Relaxed point defects in BiSb7Te12 (C2/m)

Each is one defect in a periodic cell, named by the atoms that it adds and removes. Nearby atoms may have rearranged, and its site needn't be the most stable one. Unless it was free, the lattice is the bulk crystal's, which may come from another functional.

F in place of one Te atom (Bi4FSb28Te47, charge +1), loosely relaxed in r2SCAN+rVV10:
80
Lattice="-2.4927 8.5958 -10.3445 -2.4927 -8.5958 -10.3445 -14.898 0 0.0072" pbc="T T T"
Sb -14.888 -0.013 -18.77
Bi -7.469 0 -18.713
Te -13.69 2.12 -17.052
Te -13.701 -2.139 -17.043
Te -17.423 -0.016 -17.001
Te -10.037 -0.01 -16.997
Te -6.157 2.166 -16.961
Te -6.141 -2.157 -16.947
Te -12.377 -4.301 -14.07
Te -8.683 -2.17 -14.066
Te -8.704 2.194 -14.076
Te -12.42 4.291 -14.066
Te -4.931 -4.321 -14.016
Te -16.135 -2.154 -14.014
Te -12.427 0.001 -14.036
Te -16.192 2.097 -14.021
Te -4.981 4.275 -14.015
F -5.018 0.658 -13.16
Sb -11.151 -6.454 -12.355
Sb -3.745 -6.506 -12.372
Sb -14.854 -4.341 -12.415
Sb -7.466 -4.288 -12.371
Sb -11.176 -2.161 -12.367
Sb -11.202 2.164 -12.374
Sb -14.948 4.265 -12.391
Sb -7.497 4.31 -12.38
Sb -11.179 6.421 -12.367
Sb -14.912 0.003 -12.324
Bi -7.429 0.042 -12.272
Sb -3.828 2.141 -12.254
Sb -3.737 6.42 -12.33
Sb -3.634 -2.304 -12.229
Te -13.654 -6.434 -10.385
Te -6.21 -6.43 -10.372
Te -17.395 -4.262 -10.447
Te -9.927 -4.298 -10.365
Te -13.645 -2.174 -10.375
Te -9.842 0.002 -10.438
Te -13.65 2.156 -10.372
Te -9.942 4.292 -10.356
Te -2.498 4.27 -10.366
Te -13.656 6.412 -10.378
Te -6.219 6.425 -10.359
Te -6.193 -2.176 -10.31
Te -17.37 -0.009 -10.32
Te -6.212 2.207 -10.28
Sb -8.707 -6.464 -8.389
Sb -12.384 -4.296 -8.39
Sb -8.655 -2.177 -8.371
Sb -16.155 -2.132 -8.364
Sb -4.982 0.007 -8.39
Sb -16.164 2.154 -8.379
Sb -12.395 4.289 -8.384
Sb -16.123 6.432 -8.376
Sb -8.698 6.44 -8.377
Sb -16.084 -6.501 -8.3
Sb -4.959 -4.314 -8.306
Bi -12.466 -0.017 -8.346
Sb -8.688 2.185 -8.333
Sb -4.926 4.332 -8.306
Te -14.902 -4.33 -6.693
Te -7.452 -4.309 -6.674
Te -11.146 -2.223 -6.653
Te -3.735 -2.15 -6.68
Te -7.446 -0.001 -6.673
Te -3.726 2.149 -6.671
Te -14.909 4.315 -6.694
Te -7.451 4.301 -6.658
Te -14.985 -0.012 -6.635
Te -11.171 2.209 -6.636
Te -13.67 2.198 -3.757
Te -13.689 -2.23 -3.743
Te -6.176 -2.14 -3.696
Te -9.816 -0.004 -3.748
Te -2.478 -0.032 -3.7
Te -6.16 2.149 -3.688
Bi -12.384 -0.026 -2.038
Sb -4.939 -0.001 -1.964
Te -14.886 -0.009 -0.033
Te -7.441 -0.01 -0.013

F in place of one Te atom (Bi4FSb28Te47, charge -1), loosely relaxed in r2SCAN+rVV10:
80
Lattice="-2.4927 8.5958 -10.3445 -2.4927 -8.5958 -10.3445 -14.898 0 0.0072" pbc="T T T"
Te -12.424 -0.002 -20.675
Sb -14.923 0 -18.723
Bi -7.46 -0.001 -18.659
Te -17.415 -0.003 -17.051
Te -6.2 -2.252 -16.97
Te -13.702 -2.155 -17.032
Te -10.037 -0.006 -16.951
Te -13.706 2.144 -17.029
Te -6.196 2.244 -16.969
Te -4.929 0.004 -14.16
Te -16.128 -2.155 -14.088
Te -16.124 2.162 -14.092
Te -12.426 -4.285 -13.987
Te -4.933 -4.207 -13.951
Te -8.793 -2.213 -14.012
Te -12.521 -0.003 -13.963
Te -8.79 2.22 -14.015
Te -12.426 4.287 -13.987
Te -4.937 4.211 -13.943
Sb -3.686 -2.083 -12.409
Sb -15.104 0.002 -12.351
Bi -7.462 0 -12.373
Sb -3.684 2.081 -12.415
Sb -11.165 -6.447 -12.309
Sb -14.932 -4.285 -12.314
Sb -7.495 -4.23 -12.254
Sb -11.297 -2.135 -12.255
Sb -11.298 2.129 -12.261
Sb -7.49 4.225 -12.255
Sb -14.933 4.278 -12.306
Sb -11.162 6.436 -12.31
Sb -3.705 -6.391 -12.214
Sb -3.706 6.388 -12.21
F -17.232 0.007 -11.554
Te -13.658 -6.414 -10.346
Te -6.206 -6.409 -10.307
Te -9.951 -4.299 -10.326
Te -17.378 -4.193 -10.326
Te -13.76 -2.128 -10.305
Te -6.182 -2.119 -10.321
Te -9.952 -0.002 -10.334
Te -13.754 2.125 -10.3
Te -6.177 2.116 -10.324
Te -17.377 4.19 -10.323
Te -9.951 4.295 -10.325
Te -13.656 6.409 -10.345
Te -6.203 6.406 -10.302
Sb -4.931 -4.288 -8.388
Sb -8.675 -2.187 -8.398
Sb -8.671 2.184 -8.4
Sb -4.934 4.285 -8.382
Sb -8.725 -6.444 -8.33
Sb -16.117 -6.349 -8.321
Sb -12.508 -4.244 -8.318
Sb -16.353 -1.621 -8.345
Bi -12.397 -0.005 -8.335
Sb -16.34 1.639 -8.335
Sb -12.5 4.244 -8.319
Sb -16.116 6.348 -8.319
Sb -8.725 6.443 -8.331
Sb -4.919 0.001 -8.183
Te -14.943 -4.289 -6.695
Te -7.455 -4.278 -6.679
Te -7.442 -0.006 -6.683
Te -14.945 4.286 -6.688
Te -7.454 4.268 -6.675
Te -11.137 -2.217 -6.611
Te -3.736 -2.134 -6.553
Te -3.729 2.124 -6.551
Te -11.13 2.203 -6.619
Te -14.919 -0.009 -6.438
Te -13.684 -2.24 -3.674
Te -9.819 0 -3.702
Te -13.681 2.238 -3.683
Te -6.148 -2.162 -3.628
Te -2.444 0 -3.587
Te -6.153 2.161 -3.628
Bi -12.412 -0.002 -1.986
Sb -4.933 -0.002 -1.97
Te -14.9 -0.001 -0.011

Sn in place of one Sb atom (Bi8Sb55SnTe96, charge -1), relaxed in r2SCAN+rVV10:
160
Lattice="0 17.1916 0 12.4053 8.5958 -10.3517 -4.9855 0 -20.6891" pbc="T T T"
Sb 4.975 12.914 -28.996
Te 6.18 19.334 -27.353
Te 6.235 10.816 -27.304
Te 6.118 15.062 -27.326
Te 6.236 23.587 -27.319
Te -0.031 4.302 -24.352
Te 3.664 6.381 -24.415
Te 7.508 8.588 -24.406
Te 3.645 10.798 -24.409
Te -0.036 12.882 -24.352
Te 7.416 12.896 -24.37
Te 3.69 15.042 -24.358
Te 0.058 17.186 -24.398
Te 7.404 17.185 -24.356
Te 3.706 19.325 -24.364
Te 7.418 21.478 -24.362
Te -0.041 8.588 -24.339
Sb -2.536 4.298 -22.677
Bi 4.941 8.586 -22.693
Sb 1.199 10.75 -22.658
Sb 8.679 10.742 -22.679
Sb -2.536 12.896 -22.692
Sb 4.914 12.887 -22.7
Sb 1.232 15.043 -22.664
Sb 8.653 15.032 -22.674
Bi -2.499 17.195 -22.687
Sb 1.231 19.35 -22.674
Sb 8.651 19.356 -22.667
Sb 4.904 21.501 -22.699
Sb 8.676 23.637 -22.678
Sb 1.183 6.437 -22.64
Sb -2.497 8.59 -22.616
Sb 4.95 17.193 -22.637
Te -1.25 2.169 -20.676
Te 2.463 4.298 -20.691
Te -1.255 6.43 -20.712
Te 2.461 8.597 -20.688
Te 9.905 8.596 -20.69
Te -1.275 10.758 -20.682
Te 6.199 10.761 -20.69
Te 2.464 12.892 -20.687
Te 9.91 12.896 -20.696
Te -1.254 15.027 -20.678
Te 6.176 15.026 -20.698
Te 2.462 17.192 -20.686
Te 9.911 17.189 -20.696
Te 6.176 19.355 -20.695
Te 9.906 21.488 -20.691
Te 6.193 23.62 -20.689
Sb -3.714 2.181 -18.684
Sn -3.753 6.447 -18.674
Sb 3.703 6.435 -18.719
Bi -0.066 8.594 -18.659
Sb 7.412 8.594 -18.745
Sb -3.746 10.726 -18.671
Sb 3.713 10.752 -18.716
Sb 0.003 12.891 -18.678
Sb 7.454 12.896 -18.684
Sb -3.732 15.031 -18.718
Sb 3.69 15.041 -18.706
Sb -0.033 17.188 -18.738
Bi 7.413 17.193 -18.689
Sb 3.685 19.343 -18.708
Sb 7.448 21.487 -18.681
Sb -0.021 4.298 -18.647
Te -2.46 4.25 -16.974
Te 1.265 6.396 -16.958
Te 4.962 8.601 -17.033
Te 8.663 10.742 -17.019
Te 1.276 10.809 -16.971
Te -2.491 12.915 -17.016
Te 4.958 12.892 -17.02
Te 8.723 14.99 -16.974
Te 1.22 15.057 -17.013
Te -2.483 17.19 -17.029
Te 4.866 17.197 -16.975
Te 1.226 19.333 -17.013
Te 8.717 19.407 -16.972
Te 4.95 21.503 -17.022
Te 8.659 23.653 -17.02
Te -2.56 8.651 -16.928
Te -1.303 6.381 -14.069
Te 2.554 8.592 -14.058
Te -1.299 10.809 -14.055
Te 6.146 14.979 -14.059
Te 10.005 17.188 -14.057
Te 6.142 19.391 -14.059
Te -1.242 2.122 -14.009
Te 2.461 4.283 -14.012
Te 6.198 6.451 -14.013
Te 9.896 8.583 -14.001
Te 6.2 10.733 -14.016
Te 2.46 12.896 -14.007
Te 9.911 12.883 -14.01
Te -1.247 15.044 -14.009
Te 2.45 17.184 -13.992
Te 9.903 21.497 -14.015
Sb -0.036 4.299 -12.353
Sb 7.423 12.895 -12.356
Sb 7.431 21.482 -12.354
Sb 3.738 6.447 -12.328
Bi 0.003 8.597 -12.347
Sb 7.469 8.601 -12.291
Sb 3.733 10.746 -12.327
Sb 11.159 10.774 -12.295
Sb -0.041 12.888 -12.344
Sb 3.701 15.031 -12.313
Sb 11.184 15.044 -12.314
Sb -0.007 17.193 -12.282
Bi 7.463 17.196 -12.348
Sb 11.19 19.325 -12.309
Sb 3.705 19.354 -12.312
Sb 11.146 23.626 -12.318
Te 1.216 2.168 -10.341
Te 4.955 4.302 -10.342
Te 1.239 6.431 -10.339
Te 4.954 8.593 -10.341
Te 12.403 8.598 -10.348
Te 1.241 10.759 -10.334
Te 8.667 10.76 -10.347
Te 4.955 12.893 -10.341
Te 1.22 15.027 -10.336
Te 8.694 15.027 -10.336
Te 4.956 17.193 -10.341
Te 8.692 19.36 -10.343
Te 12.403 21.489 -10.348
Te 8.669 23.624 -10.344
Sb -1.27 2.15 -8.357
Sb -1.237 6.435 -8.37
Sb 6.189 6.445 -8.358
Sb 2.466 8.595 -8.398
Sb 6.189 10.746 -8.363
Sb -1.241 10.754 -8.368
Sb -1.27 15.04 -8.356
Sb 6.213 15.031 -8.372
Sb 9.927 17.17 -8.376
Sb 6.221 19.35 -8.373
Sb 2.501 4.296 -8.334
Bi 9.918 8.603 -8.344
Sb 2.499 12.9 -8.336
Bi 2.458 17.191 -8.34
Sb 9.958 21.489 -8.342
Te -0.001 4.309 -6.672
Te 3.71 6.461 -6.667
Te 0.007 8.602 -6.686
Te 3.712 10.742 -6.672
Te -0.004 12.892 -6.671
Te 7.442 12.9 -6.675
Te 7.456 17.203 -6.69
Te 7.458 21.487 -6.675
Te 7.364 8.603 -6.631
Te 3.767 14.991 -6.623
Te -0.098 17.198 -6.627
Te 3.766 19.407 -6.626
Te 1.182 2.202 -3.71
Te 1.242 6.45 -3.655
Te 1.245 10.73 -3.663
Te 1.189 14.979 -3.714
Te -0.004 4.29 -0.015
Te -0.005 8.608 -0.016

N in place of one Te atom (Bi4NSb28Te47, charge -1), relaxed in r2SCAN+rVV10:
80
Lattice="-2.4927 8.5958 -10.3445 -2.4927 -8.5958 -10.3445 -14.898 0 0.0072" pbc="T T T"
Te -12.41 0.016 -20.643
Sb -14.917 0.009 -18.726
Bi -7.453 0.086 -18.66
Te -13.69 -2.151 -17.007
Te -6.208 -2.212 -16.978
Te -17.399 -0.007 -17.014
Te -10.025 0.026 -16.961
Te -13.696 2.162 -17.015
Te -6.163 2.312 -16.957
Te -8.774 -2.212 -14.052
Te -4.901 0.007 -14.082
Te -12.394 -4.297 -14.019
Te -4.997 -4.306 -14.034
Te -16.122 -2.14 -14.037
Te -12.406 0.01 -14.007
Te -16.123 2.156 -14.033
Te -8.727 2.261 -14.049
Te -12.395 4.311 -13.998
Te -5.002 4.358 -14.023
Sb -3.776 -6.451 -12.352
Sb -14.916 -4.304 -12.368
Sb -7.516 -4.315 -12.352
Sb -3.737 -2.156 -12.37
Sb -3.738 2.164 -12.365
Sb -11.171 -6.446 -12.316
Sb -11.238 -2.161 -12.254
Sb -14.883 -0.009 -12.298
Bi -7.477 0.023 -12.349
Sb -11.2 2.154 -12.301
Sb -14.925 4.3 -12.349
Sb -7.444 4.279 -12.252
Sb -11.125 6.444 -12.307
Sb -3.736 6.439 -12.304
Te -17.376 -4.347 -10.413
Te -6.264 -2.168 -10.39
Te -17.373 0.039 -10.402
Te -2.492 -8.59 -10.347
Te -13.652 -6.433 -10.34
Te -6.184 -6.35 -10.314
Te -9.972 -4.303 -10.328
Te -13.761 -2.168 -10.344
Te -9.982 -0.003 -10.325
Te -6.16 2.07 -10.3
Te -13.682 2.161 -10.347
Te -9.917 4.274 -10.294
Te -2.493 4.292 -10.347
Te -13.647 6.43 -10.326
Te -6.193 6.442 -10.294
Sb -16.148 6.439 -8.372
Sb -16.136 -6.425 -8.311
Sb -8.656 -6.388 -8.321
Sb -12.472 -4.276 -8.309
Sb -4.739 -3.931 -8.297
Sb -8.692 -2.165 -8.324
Sb -16.607 -2.145 -8.3
Sb -4.779 -0.391 -8.33
Bi -12.524 -0.025 -8.318
Sb -8.625 2.092 -8.347
Sb -16.176 2.152 -8.296
Sb -4.933 4.23 -8.314
Sb -12.392 4.275 -8.318
Sb -8.691 6.445 -8.343
N -3.74 -2.155 -7.667
Te -7.406 -4.213 -6.653
Te -7.388 -0.101 -6.662
Te -3.737 2.061 -6.652
Te -7.448 4.247 -6.666
Te -14.92 4.31 -6.656
Te -15.001 -4.285 -6.644
Te -11.189 -2.215 -6.609
Te -15.119 -0.036 -6.605
Te -11.151 2.168 -6.627
Te -13.692 -2.206 -3.714
Te -2.528 -0.056 -3.679
Te -9.818 -0.018 -3.703
Te -6.181 2.108 -3.661
Te -13.685 2.197 -3.739
Te -6.12 -2.144 -3.62
Bi -12.395 0.001 -2
Sb -4.923 0.01 -1.869

N in place of one Te atom (Bi4NSb28Te47, charge +1), loosely relaxed in r2SCAN+rVV10:
80
Lattice="-2.4927 8.5958 -10.3445 -2.4927 -8.5958 -10.3445 -14.898 0 0.0072" pbc="T T T"
Bi -7.54 -0.037 -18.821
Sb -14.897 -0.003 -18.721
Te -6.201 -2.162 -16.982
Te -13.688 -2.144 -17.041
Te -17.372 -0.035 -17.03
Te -10.038 -0.008 -17.003
Te -13.66 2.157 -17.033
Te -6.163 1.986 -16.91
Te -5.169 4.671 -14.708
Te -8.785 2.192 -14.121
Te -12.432 -4.27 -14
Te -4.963 -4.294 -14.041
Te -16.114 -2.158 -14.024
Te -8.772 -2.168 -14.036
Te -4.876 -0.057 -14.024
Te -12.419 -0.013 -13.993
Te -16.101 2.113 -14.005
Te -12.438 4.318 -13.987
Sb -7.509 4.417 -12.784
Sb -3.808 6.55 -12.59
Sb -11.167 -6.412 -12.369
Sb -7.471 -4.221 -12.39
Sb -3.615 2 -12.352
Sb -3.713 -6.376 -12.271
Sb -14.951 -4.319 -12.305
Sb -3.695 -2.219 -12.326
Bi -7.463 -0.062 -12.278
Sb -14.852 -0.046 -12.306
Sb -11.202 2.175 -12.31
Sb -14.949 4.307 -12.296
Sb -11.176 6.471 -12.344
Sb -11.28 -2.155 -12.214
Te -2.548 0.078 -10.458
Te -9.852 4.314 -10.426
Te -13.652 6.448 -10.352
Te -6.247 6.424 -10.403
Te -9.919 -8.536 -10.324
Te -13.671 -6.446 -10.349
Te -6.184 -6.329 -10.34
Te -9.93 -4.289 -10.337
Te -2.493 -4.315 -10.337
Te -13.788 -2.166 -10.32
Te -6.206 -2.167 -10.347
Te -9.998 0.002 -10.29
Te -13.678 2.149 -10.348
Te -2.501 4.286 -10.316
Te -6.195 2.132 -10.24
Sb -5.1 0.159 -8.485
Sb -16.085 -6.522 -8.376
Sb -12.312 -4.286 -8.404
Sb -8.619 -2.155 -8.374
Sb -16.216 2.2 -8.394
Sb -12.39 4.294 -8.39
Sb -16.15 6.392 -8.4
Sb -8.707 6.476 -8.428
Sb -8.624 -6.407 -8.333
Bi -12.539 -0.061 -8.284
Sb -8.777 2.203 -8.346
Sb -4.989 4.385 -8.306
Sb -4.516 -4.107 -7.609
Sb -16.568 -2.41 -7.581
Te -7.483 0.062 -6.705
Te -3.802 2.215 -6.699
Te -14.908 4.3 -6.709
Te -7.506 4.331 -6.668
Te -14.819 -4.461 -6.61
Te -7.367 -4.244 -6.6
Te -11.135 -2.241 -6.637
Te -11.209 2.21 -6.622
Te -15.105 -0.081 -6.515
N -3.215 -3.063 -6.267
Te -13.68 -2.201 -3.758
Te -6.239 -1.994 -3.764
Te -9.835 0.023 -3.74
Te -2.551 0.104 -3.719
Te -13.69 2.23 -3.741
Te -6.184 2.185 -3.67
Bi -12.406 0.022 -2.049
Sb -4.924 0.146 -1.844
Te -0.046 -0.097 -0.124

N in place of one Te atom (Bi4NSb28Te47, atomic moments summing to 0.6 μB), loosely relaxed in r2SCAN+rVV10:
80
Lattice="-2.4927 8.5958 -10.3445 -2.4927 -8.5958 -10.3445 -14.898 0 0.0072" pbc="T T T"
Te -12.449 -0.006 -20.663
Te -4.992 0.017 -20.64
Sb -14.95 -0.026 -18.719
Bi -7.424 0.025 -18.497
Te -6.163 -2.271 -16.953
Te -13.707 -2.16 -17.006
Te -13.69 2.12 -17.03
Te -17.392 -0.137 -16.922
Te -10.053 -0.015 -16.939
Te -6.035 1.879 -16.27
N -5.407 0.959 -14.316
Te -8.654 -2.192 -14.117
Te -16.182 2.11 -14.121
Te -8.802 2.305 -14.094
Te -5.004 4.535 -14.088
Te -4.944 -4.35 -13.982
Te -12.383 -4.305 -14.02
Te -16.14 -2.192 -13.974
Te -12.423 0.013 -14.007
Te -12.435 4.275 -14.005
Sb -4.139 1.995 -13.04
Bi -7.051 0.202 -12.883
Sb -14.867 -4.338 -12.37
Sb -11.12 -2.122 -12.367
Sb -15.009 4.253 -12.39
Sb -3.749 -6.498 -12.333
Sb -11.203 -6.442 -12.26
Sb -7.458 -4.291 -12.317
Sb -14.954 -0.012 -12.322
Sb -11.227 2.136 -12.278
Sb -7.504 4.387 -12.326
Sb -11.203 6.436 -12.349
Sb -3.695 6.482 -12.204
Sb -3.665 -2.329 -12.142
Te -17.401 -4.291 -10.395
Te -13.65 -2.164 -10.391
Te -9.788 -0.016 -10.427
Te -13.675 2.156 -10.36
Te -6.2 2.163 -10.383
Te -2.535 4.208 -10.364
Te -13.68 6.389 -10.357
Te -13.744 -6.438 -10.267
Te -6.212 -6.435 -10.32
Te -9.944 -4.296 -10.332
Te -6.148 -2.241 -10.259
Te -17.379 0 -10.327
Te -9.931 4.312 -10.348
Te -6.197 6.49 -10.276
Bi -12.318 -0.006 -8.457
Sb -8.647 2.154 -8.451
Sb -16.189 6.312 -8.476
Sb -8.704 -6.459 -8.382
Sb -8.658 -2.152 -8.366
Sb -16.151 -2.066 -8.435
Sb -4.998 -0.009 -8.432
Sb -4.955 4.268 -8.367
Sb -12.404 -4.304 -8.325
Sb -16.16 2.102 -8.333
Sb -12.403 4.26 -8.328
Sb -8.704 6.427 -8.315
Sb -4.927 -4.36 -8.158
Sb -16.147 -6.543 -7.926
Te -7.447 -4.289 -6.652
Te -3.75 -2.112 -6.697
Te -14.933 -0.027 -6.677
Te -7.452 0.013 -6.693
Te -3.747 2.118 -6.671
Te -11.13 2.193 -6.658
Te -14.919 4.28 -6.686
Te -7.471 4.259 -6.672
Te -14.882 -4.289 -6.606
Te -11.124 -2.204 -6.642
Te -13.699 -2.194 -3.693
Te -6.214 -2.075 -3.653
Te -9.856 0.015 -3.694
Te -13.688 2.188 -3.718
Te -2.476 -0.019 -3.644
Te -6.209 2.156 -3.624
Bi -12.409 -0.011 -1.953
Sb -4.953 0.05 -1.903

Ca in place of one Sb atom (Bi8CaSb55Te96, charge -1), relaxed in r2SCAN+rVV10:
160
Lattice="0 17.1916 0 12.4053 8.5958 -10.3517 -4.9855 0 -20.6891" pbc="T T T"
Sb 4.957 12.921 -28.972
Te 6.233 10.815 -27.29
Te 6.072 15.053 -27.329
Te 6.173 19.332 -27.34
Te 6.229 23.584 -27.32
Te -0.03 4.297 -24.356
Te 3.664 6.384 -24.415
Te 7.513 8.589 -24.406
Te 3.642 10.799 -24.41
Te -0.034 12.882 -24.35
Te 7.421 12.899 -24.376
Te 3.677 15.042 -24.351
Te 0.059 17.186 -24.399
Te 7.408 17.184 -24.359
Te 3.705 19.325 -24.362
Te 7.429 21.481 -24.367
Te -0.042 8.593 -24.343
Sb -2.537 4.297 -22.676
Sb 1.219 6.437 -22.677
Bi 4.942 8.598 -22.687
Sb 8.681 10.741 -22.682
Sb 1.195 10.752 -22.65
Sb -2.535 12.898 -22.69
Sb 4.912 12.886 -22.702
Sb 1.232 15.043 -22.663
Sb 8.652 15.033 -22.675
Bi -2.495 17.195 -22.681
Sb 1.23 19.346 -22.67
Sb 8.654 19.357 -22.669
Sb 4.91 21.492 -22.689
Sb 8.677 23.637 -22.678
Sb -2.499 8.593 -22.614
Sb 4.948 17.188 -22.636
Te -1.251 2.165 -20.673
Te -1.263 6.435 -20.699
Te 2.461 8.595 -20.691
Te 9.903 8.595 -20.685
Te -1.277 10.763 -20.681
Te 6.206 10.764 -20.693
Te 2.461 12.891 -20.686
Te 9.908 12.895 -20.695
Te -1.259 15.026 -20.673
Te 6.174 15.024 -20.7
Te 2.46 17.189 -20.684
Te 9.911 17.189 -20.696
Te 6.179 19.35 -20.702
Te 2.471 21.49 -20.702
Te 9.903 21.486 -20.686
Te 6.191 23.621 -20.685
Ca -3.747 6.445 -18.751
Sb -3.697 2.175 -18.667
Sb 3.697 6.432 -18.719
Sb 7.405 8.593 -18.74
Sb 3.717 10.749 -18.718
Sb 0 12.891 -18.677
Sb 7.453 12.897 -18.681
Sb -3.736 15.03 -18.721
Sb 3.694 15.038 -18.701
Sb -0.033 17.182 -18.736
Bi 7.416 17.187 -18.688
Sb 3.691 19.34 -18.707
Sb 7.438 21.484 -18.678
Sb -0.02 4.278 -18.625
Bi -0.072 8.605 -18.645
Sb -3.735 10.727 -18.64
Te -2.432 4.206 -16.977
Te 4.949 8.597 -17.029
Te 8.656 10.741 -17.014
Te 1.283 10.813 -16.969
Te -2.498 12.926 -17.007
Te 4.951 12.888 -17.016
Te 8.72 14.987 -16.97
Te 1.218 15.05 -17.01
Te -2.489 17.172 -17.024
Te 4.863 17.195 -16.973
Te 1.238 19.323 -17.008
Te 8.709 19.401 -16.969
Te 4.941 21.499 -17.015
Te 8.65 23.648 -17.018
Te 1.262 6.392 -16.947
Te -2.546 8.689 -16.923
Te -1.301 6.384 -14.073
Te 2.557 8.597 -14.06
Te 6.146 14.983 -14.054
Te 10.006 17.18 -14.06
Te 6.146 19.395 -14.057
Te -1.226 2.108 -13.998
Te 2.465 4.283 -14.013
Te 6.197 6.452 -14.019
Te 9.893 8.585 -14.007
Te 6.202 10.737 -14.013
Te -1.281 10.826 -14.042
Te 2.469 12.898 -13.999
Te 9.91 12.891 -14.012
Te -1.24 15.049 -13.997
Te 2.457 17.184 -13.985
Te 9.906 21.496 -14.027
Sb -0.031 4.299 -12.354
Sb 3.74 6.448 -12.331
Bi 0.006 8.596 -12.346
Sb 7.456 8.602 -12.284
Sb 3.732 10.745 -12.324
Sb 11.13 10.739 -12.328
Sb -0.038 12.887 -12.331
Sb 7.421 12.896 -12.349
Sb 3.699 15.031 -12.306
Sb 11.183 15.044 -12.309
Sb -0.003 17.196 -12.266
Bi 7.462 17.195 -12.339
Sb 3.703 19.355 -12.308
Sb 11.167 19.355 -12.346
Sb 7.424 21.481 -12.347
Sb 11.155 23.624 -12.301
Te 12.396 8.594 -10.357
Te 8.657 10.752 -10.354
Te 12.4 12.882 -10.359
Te 12.396 17.202 -10.352
Te 12.395 21.489 -10.355
Te 1.216 2.171 -10.334
Te 4.949 4.305 -10.344
Te 1.237 6.429 -10.34
Te 4.946 8.586 -10.341
Te 1.239 10.756 -10.328
Te 4.952 12.89 -10.333
Te 1.227 15.026 -10.318
Te 8.689 15.026 -10.332
Te 4.954 17.194 -10.333
Te 8.687 19.364 -10.344
Te 8.667 23.625 -10.341
Sb -1.272 2.149 -8.354
Sb -1.237 6.433 -8.371
Sb 6.187 6.444 -8.355
Sb 2.46 8.591 -8.392
Sb 6.179 10.739 -8.358
Sb -1.242 10.752 -8.366
Sb -1.27 15.039 -8.355
Sb 6.201 15.029 -8.37
Sb 9.907 17.152 -8.35
Sb 6.215 19.355 -8.374
Sb 2.495 4.295 -8.328
Bi 9.917 8.607 -8.343
Sb 2.49 12.897 -8.332
Bi 2.454 17.191 -8.333
Sb 9.953 21.486 -8.344
Te -0.009 4.307 -6.664
Te 3.706 6.459 -6.663
Te -0.002 8.598 -6.681
Te 3.704 10.733 -6.664
Te -0.014 12.887 -6.662
Te 7.417 12.888 -6.667
Te 7.43 17.208 -6.682
Te 7.448 21.486 -6.671
Te 7.357 8.599 -6.626
Te 3.759 14.987 -6.616
Te -0.107 17.197 -6.622
Te 3.762 19.41 -6.62
Te 1.188 2.209 -3.708
Te 1.246 6.452 -3.662
Te 1.247 10.732 -3.669
Te 1.19 14.983 -3.713
